Relaxed structures from a DFT study of the aqueous cleavage of the Si-N bond of Si(NH2)2-NH in the ring Si(NH2)2NH(SiH2NH)2 (a cluster model of silicon nitride) by water; 3 further explicit waters

They can include metastable forms and fragments. Learned potentials proposed many of the starting structures.

The reactants' complex (19 H, 5 N, 4 O and 3 Si atoms, singlet), relaxed in B3LYP-D4 in a continuum of water:
31
pbc="F F F"
N -0.449 2.21 -0.593
Si -0.715 0.527 -0.914
N 0.419 0.189 -2.186
N -2.392 0.228 -1.215
Si -3.345 -1.2 -1.033
N -2.639 -2.075 0.273
Si -1.392 -1.5 1.324
N -0.328 -0.499 0.405
O 2.018 2.465 0.834
O 3.049 -1.313 0.982
O 2.114 0.495 2.844
O 2.979 0.562 -1.002
H -0.214 2.801 -1.393
H -1.159 2.688 -0.037
H 0.391 0.801 -3.004
H 0.433 -0.778 -2.515
H -2.891 1.018 -1.626
H -4.751 -0.772 -0.796
H -3.373 -2.081 -2.234
H -2.928 -3.046 0.394
H -1.97 -0.748 2.473
H -0.642 -2.654 1.88
H 0.653 -0.521 0.684
H 1.129 2.396 0.4
H 1.984 1.832 1.587
H 2.461 -2.047 0.746
H 2.403 -0.232 2.239
H 1.232 0.233 3.149
H 3.033 -0.702 0.198
H 2.117 0.414 -1.475
H 2.773 1.306 -0.389

The products' complex (19 H, 5 N, 4 O and 3 Si atoms, singlet), relaxed in B3LYP-D4 in a continuum of water:
31
pbc="F F F"
N -1.568 -1.85 1.815
Si -1.644 -0.327 0.522
N -1.901 1.268 -0.716
N -0.529 0.582 1.512
Si 0.434 1.989 1.252
N 1.497 1.905 -0.11
Si 2.879 0.894 -0.322
N 2.616 -0.426 -1.408
O -3.273 -0.24 0.951
O -1.166 -1.243 -0.703
O 0.065 -0.137 -2.779
O 0.94 -2.708 -0.218
H -1.842 -1.617 2.774
H -2.199 -2.593 1.502
H -1.069 1.434 -1.291
H -2.165 2.158 -0.283
H -0.284 0.131 2.393
H 1.208 2.163 2.505
H -0.405 3.189 1.001
H 1.22 2.464 -0.92
H 3.215 0.442 1.055
H 4.007 1.661 -0.905
H 3.397 -0.686 -2.011
H 0.991 -0.132 -2.447
H -2.642 1.041 -1.386
H -0.632 -2.266 1.855
H -0.437 -0.563 -2.02
H 0.835 -3.539 -0.703
H 0.103 -2.172 -0.422
H -3.818 0.45 0.549
H 2.165 -1.273 -1.041

An intermediate (19 H, 5 N, 4 O and 3 Si atoms, singlet), relaxed in B3LYP-D4 in a continuum of water:
31
pbc="F F F"
N -0.139 -1.528 -1.163
Si -0.566 -0.117 -0.212
N -2.01 -1.345 0.642
N -1.863 0.971 -0.628
Si -1.712 2.48 -1.454
N -0.382 3.393 -0.825
Si 1.093 2.566 -0.48
N 0.806 0.907 -0.859
O -0.023 -0.057 1.404
O 1.73 -2.999 0.389
O 0.466 -2.351 2.843
O 3.176 -0.57 0.056
H -0.863 -2.207 -1.393
H 0.429 -1.368 -1.994
H -2.74 -1.635 -0.015
H -1.603 -2.201 1.028
H -2.817 0.726 -0.368
H -2.966 3.255 -1.276
H -1.526 2.257 -2.917
H -0.506 4.386 -0.628
H 1.456 2.711 0.956
H 2.238 3.069 -1.285
H 1.042 0.697 -1.831
H 2.405 -0.036 -0.248
H -2.482 -0.875 1.419
H 1.376 -2.903 1.3
H 0.831 0.388 1.505
H 1.055 -2.128 3.58
H 0.26 -1.488 2.409
H 1.047 -2.54 -0.17
H 2.788 -1.458 0.215

An intermediate (19 H, 5 N, 4 O and 3 Si atoms, singlet), relaxed in B3LYP-D4 in a continuum of water:
31
pbc="F F F"
N 0.378 2.032 1.929
Si -0.07 0.611 0.596
N 0.966 -0.475 1.468
N -1.766 0.694 1.005
Si -2.724 -0.517 1.763
N -2.551 -1.874 0.706
Si -1.937 -1.657 -0.879
N -0.34 -0.856 -0.79
O 0.603 0.656 -2.883
O 0.464 1.658 -0.552
O 3.086 -0.019 -2.715
O 3.519 -0.449 0.015
H 0.099 1.794 2.886
H -0.095 2.91 1.696
H 0.835 -1.481 1.389
H 3.318 -0.286 -0.937
H -2.145 1.64 1.065
H -2.295 -0.932 3.126
H -4.108 0.013 1.871
H -2.73 -2.822 1.039
H -2.756 -0.761 -1.722
H -1.78 -2.979 -1.524
H -0.123 -0.401 -1.715
H 2.122 0.286 -2.859
H 1.248 -0.25 2.42
H 0.507 1.34 -1.531
H 0.403 -1.556 -0.68
H 1.38 2.246 1.951
H 3.634 0.732 -2.984
H 0.206 1.129 -3.627
H 2.65 -0.424 0.476

A reactant or product on its own (13 H, 5 N, 1 O and 3 Si atoms, singlet), relaxed in B3LYP-D4 in a continuum of water:
22
pbc="F F F"
N 0.535 2.317 0.663
Si -0.903 1.826 1.522
N -2.075 1.211 0.422
Si -1.912 -0.119 -0.679
N -0.653 -1.167 -0.159
Si 1.018 -1.228 -0.617
N 1.497 -2.153 -1.979
N 1.807 -1.934 0.726
O 1.424 0.309 -1.07
H 0.43 3.116 0.034
H 1.361 2.476 1.245
H -1.572 2.932 2.255
H -0.419 0.82 2.498
H -2.955 1.729 0.387
H -3.212 -0.836 -0.729
H -1.584 0.352 -2.05
H -0.934 -1.871 0.524
H 1.362 -3.162 -1.967
H 1.329 -1.786 -2.914
H 1.548 -1.677 1.676
H 2.789 -2.193 0.671
H 1.121 1.038 -0.46
